Relaxed structures from a DFT study of Cl at the Σ3 (111)[1-10] symmetric tilt grain boundary in fcc Ir

They can include metastable forms and reference structures, such as a clean host or a free molecule. Learned potentials proposed many of the starting structures, and made any amorphous part.

A slab (1 Cl and 144 Ir atoms), relaxed in r2SCAN with the first 12 atoms held:
145
Lattice="8.1564 -4.7091 0 8.1564 4.7091 0 0 0 37.32" pbc="T T F"
Ir 6.118 -3.532 19.77
Ir 8.836 -3.532 19.77
Ir 2.04 -1.178 19.77
Ir 4.759 -1.178 19.77
Ir 7.477 -1.178 19.77
Ir 10.196 -1.178 19.77
Ir 12.915 -1.178 19.77
Ir 3.399 1.177 19.77
Ir 6.118 1.177 19.77
Ir 8.837 1.177 19.77
Ir 11.556 1.177 19.77
Ir 7.477 3.531 19.77
Ir 6.116 -3.531 6.502
Ir 8.834 -3.531 6.502
Ir 2.037 -1.177 6.502
Ir 4.756 -1.177 6.502
Ir 7.475 -1.177 6.502
Ir 10.194 -1.177 6.502
Ir 12.913 -1.177 6.502
Ir 3.397 1.178 6.502
Ir 6.115 1.178 6.502
Ir 8.834 1.178 6.502
Ir 11.553 1.178 6.502
Ir 7.475 3.533 6.502
Ir 4.756 -2.746 8.672
Ir 7.475 -2.746 8.672
Ir 10.194 -2.746 8.672
Ir 0.678 -0.392 8.672
Ir 3.397 -0.392 8.672
Ir 6.115 -0.392 8.673
Ir 8.834 -0.392 8.672
Ir 11.553 -0.392 8.672
Ir 14.272 -0.392 8.673
Ir 4.756 1.963 8.672
Ir 7.475 1.963 8.672
Ir 10.194 1.963 8.673
Ir 7.475 -4.316 10.88
Ir 3.397 -1.962 10.88
Ir 6.116 -1.962 10.88
Ir 8.835 -1.962 10.88
Ir 11.554 -1.962 10.88
Ir 2.038 0.393 10.88
Ir 4.757 0.393 10.88
Ir 7.476 0.393 10.88
Ir 10.194 0.393 10.88
Ir 12.913 0.393 10.88
Ir 6.116 2.747 10.88
Ir 8.835 2.748 10.88
Ir 6.117 -3.532 13.108
Ir 8.836 -3.532 13.108
Ir 2.039 -1.177 13.108
Ir 4.757 -1.177 13.108
Ir 7.476 -1.177 13.108
Ir 10.195 -1.177 13.108
Ir 12.914 -1.177 13.108
Ir 3.398 1.177 13.108
Ir 6.117 1.177 13.108
Ir 8.836 1.177 13.108
Ir 11.555 1.177 13.108
Ir 7.476 3.532 13.108
Ir 4.757 -2.747 15.331
Ir 7.476 -2.747 15.332
Ir 10.194 -2.747 15.331
Ir 0.679 -0.392 15.332
Ir 3.397 -0.392 15.332
Ir 6.116 -0.392 15.332
Ir 8.835 -0.392 15.332
Ir 11.554 -0.392 15.332
Ir 14.273 -0.392 15.332
Ir 4.757 1.963 15.332
Ir 7.476 1.963 15.331
Ir 10.194 1.963 15.332
Ir 7.476 -4.316 17.542
Ir 3.398 -1.962 17.542
Ir 6.116 -1.962 17.542
Ir 8.835 -1.962 17.541
Ir 11.554 -1.962 17.541
Ir 2.038 0.392 17.541
Ir 4.757 0.393 17.542
Ir 7.476 0.393 17.542
Ir 10.195 0.393 17.542
Ir 12.914 0.393 17.542
Ir 6.117 2.747 17.542
Ir 8.835 2.747 17.542
Ir 3.396 -1.96 22.002
Ir 6.115 -1.961 22.002
Ir 8.835 -1.961 21.999
Ir 11.552 -1.961 21.999
Ir 2.037 0.394 21.999
Ir 4.758 0.392 22.003
Ir 7.475 0.393 22.002
Ir 10.193 0.397 22.003
Ir 12.911 0.393 22.002
Ir 15.628 0.392 22.003
Ir 6.114 2.748 22.002
Ir 8.834 2.749 22.002
Ir 4.756 -2.746 24.21
Ir 7.478 -2.746 24.211
Ir 10.194 -2.746 24.212
Ir 0.679 -0.389 24.21
Ir 3.395 -0.389 24.211
Ir 6.116 -0.391 24.211
Ir 8.836 -0.394 24.211
Ir 11.552 -0.394 24.21
Ir 14.272 -0.391 24.211
Ir 4.753 1.963 24.211
Ir 7.475 1.963 24.21
Ir 10.194 1.963 24.211
Ir 6.115 -3.531 26.444
Ir 8.837 -3.532 26.444
Ir 4.758 -1.178 26.444
Ir 7.475 -1.176 26.436
Ir 10.196 -1.178 26.444
Ir 12.916 -1.176 26.436
Ir 3.398 1.178 26.444
Ir 6.119 1.178 26.444
Ir 8.835 1.179 26.444
Ir 11.556 1.179 26.444
Ir 7.476 3.531 26.444
Ir 10.196 3.53 26.435
Ir 7.48 -4.312 28.643
Ir 3.393 -1.958 28.643
Ir 6.12 -1.959 28.643
Ir 4.751 0.397 28.643
Ir 7.476 0.389 28.643
Ir 10.193 0.388 28.643
Ir 12.912 0.389 28.643
Ir 6.111 2.75 28.643
Ir 8.838 2.751 28.643
Ir 8.845 -1.967 28.669
Ir 11.541 -1.967 28.671
Ir 2.037 0.407 28.671
Ir 4.756 -2.746 30.818
Ir 7.447 -2.747 30.81
Ir 3.413 -0.414 30.811
Ir 6.117 -0.392 30.818
Ir 8.822 -0.367 30.81
Ir 11.566 -0.366 30.81
Ir 14.271 -0.392 30.817
Ir 4.784 1.96 30.811
Ir 7.475 1.964 30.818
Ir 10.194 1.964 30.817
Ir 8.819 4.294 30.81
Ir 10.194 -2.746 30.888
Cl 10.162 -2.725 33.192

A slab (1 Cl and 143 Ir atoms), relaxed in r2SCAN with the first 12 atoms held:
144
Lattice="8.1564 -4.7091 0 8.1564 4.7091 0 0 0 37.32" pbc="T T F"
Ir 6.118 -3.532 19.77
Ir 8.836 -3.532 19.77
Ir 2.04 -1.178 19.77
Ir 4.759 -1.178 19.77
Ir 7.477 -1.178 19.77
Ir 10.196 -1.178 19.77
Ir 12.915 -1.178 19.77
Ir 3.399 1.177 19.77
Ir 6.118 1.177 19.77
Ir 8.837 1.177 19.77
Ir 11.556 1.177 19.77
Ir 7.477 3.531 19.77
Cl 10.196 1.729 4.62
Ir 6.132 -3.533 6.512
Ir 8.819 -3.53 6.542
Ir 4.797 -1.163 6.537
Ir 7.469 -1.194 6.508
Ir 10.196 -1.24 6.525
Ir 12.92 -1.193 6.508
Ir 3.415 1.178 6.542
Ir 6.104 1.177 6.511
Ir 8.825 1.183 6.49
Ir 11.567 1.18 6.491
Ir 7.437 3.545 6.538
Ir 3.367 -0.42 8.646
Ir 8.866 4.29 8.644
Ir 7.467 -2.759 8.692
Ir 10.195 -2.775 8.678
Ir 6.114 -0.392 8.688
Ir 8.846 -0.39 8.667
Ir 11.543 -0.391 8.665
Ir 14.277 -0.393 8.69
Ir 4.769 1.949 8.692
Ir 7.506 1.96 8.655
Ir 10.195 1.982 8.67
Ir 12.884 1.961 8.655
Ir 6.121 -1.966 10.885
Ir 8.832 -1.979 10.887
Ir 11.56 -1.979 10.886
Ir 2.039 0.384 10.877
Ir 4.761 0.384 10.888
Ir 7.48 0.383 10.874
Ir 10.197 0.374 10.886
Ir 12.911 0.383 10.873
Ir 15.63 0.384 10.887
Ir 6.114 2.744 10.885
Ir 8.836 2.739 10.879
Ir 11.555 2.739 10.88
Ir 8.84 -3.542 13.112
Ir 4.755 -1.187 13.113
Ir 7.478 -1.183 13.113
Ir 10.197 -1.178 13.102
Ir 12.916 -1.184 13.113
Ir 3.397 1.167 13.112
Ir 6.115 1.165 13.099
Ir 8.839 1.171 13.113
Ir 11.554 1.171 13.112
Ir 14.278 1.165 13.099
Ir 7.481 3.522 13.113
Ir 10.197 3.52 13.104
Ir 7.476 -2.753 15.33
Ir 10.195 -2.75 15.332
Ir 3.397 -0.397 15.333
Ir 6.117 -0.398 15.334
Ir 8.835 -0.397 15.33
Ir 11.557 -0.398 15.33
Ir 14.273 -0.398 15.334
Ir 4.758 1.956 15.331
Ir 7.475 1.956 15.33
Ir 10.195 1.958 15.338
Ir 12.916 1.956 15.33
Ir 8.838 4.312 15.333
Ir 6.117 -1.965 17.541
Ir 8.836 -1.965 17.54
Ir 11.555 -1.965 17.541
Ir 2.039 0.388 17.544
Ir 4.758 0.39 17.542
Ir 7.477 0.39 17.541
Ir 10.196 0.39 17.542
Ir 12.914 0.39 17.54
Ir 15.633 0.39 17.541
Ir 6.117 2.744 17.541
Ir 8.836 2.745 17.544
Ir 11.554 2.745 17.544
Ir 7.475 -4.316 22.002
Ir 3.396 -1.961 22.001
Ir 6.116 -1.961 22.002
Ir 8.834 -1.961 22.002
Ir 11.553 -1.961 22.002
Ir 2.037 0.393 22.001
Ir 4.756 0.394 22.002
Ir 7.475 0.393 22.002
Ir 10.194 0.393 22.002
Ir 12.913 0.393 22.001
Ir 6.115 2.748 22.002
Ir 8.835 2.748 22.001
Ir 4.756 -2.746 24.211
Ir 7.475 -2.746 24.211
Ir 10.194 -2.746 24.211
Ir 0.678 -0.392 24.211
Ir 3.397 -0.391 24.211
Ir 6.116 -0.391 24.211
Ir 8.835 -0.391 24.211
Ir 11.553 -0.392 24.211
Ir 14.272 -0.391 24.211
Ir 4.756 1.963 24.211
Ir 7.475 1.963 24.211
Ir 10.194 1.963 24.211
Ir 6.117 -3.532 26.442
Ir 8.836 -3.532 26.442
Ir 2.039 -1.177 26.441
Ir 4.758 -1.177 26.442
Ir 7.477 -1.177 26.442
Ir 10.196 -1.177 26.442
Ir 12.914 -1.177 26.442
Ir 3.399 1.177 26.442
Ir 6.118 1.177 26.442
Ir 8.836 1.177 26.442
Ir 11.555 1.177 26.442
Ir 7.477 3.532 26.442
Ir 7.476 -4.316 28.649
Ir 3.397 -1.961 28.649
Ir 6.116 -1.961 28.649
Ir 8.835 -1.961 28.649
Ir 11.554 -1.961 28.649
Ir 2.038 0.393 28.649
Ir 4.757 0.393 28.649
Ir 7.476 0.393 28.649
Ir 10.194 0.393 28.649
Ir 12.913 0.393 28.649
Ir 6.116 2.748 28.649
Ir 8.835 2.748 28.649
Ir 4.757 -2.746 30.82
Ir 7.476 -2.746 30.82
Ir 10.195 -2.746 30.82
Ir 0.679 -0.392 30.82
Ir 3.398 -0.392 30.82
Ir 6.116 -0.392 30.82
Ir 8.835 -0.392 30.82
Ir 11.554 -0.392 30.82
Ir 14.273 -0.392 30.82
Ir 4.757 1.963 30.82
Ir 7.476 1.963 30.82
Ir 10.195 1.963 30.819
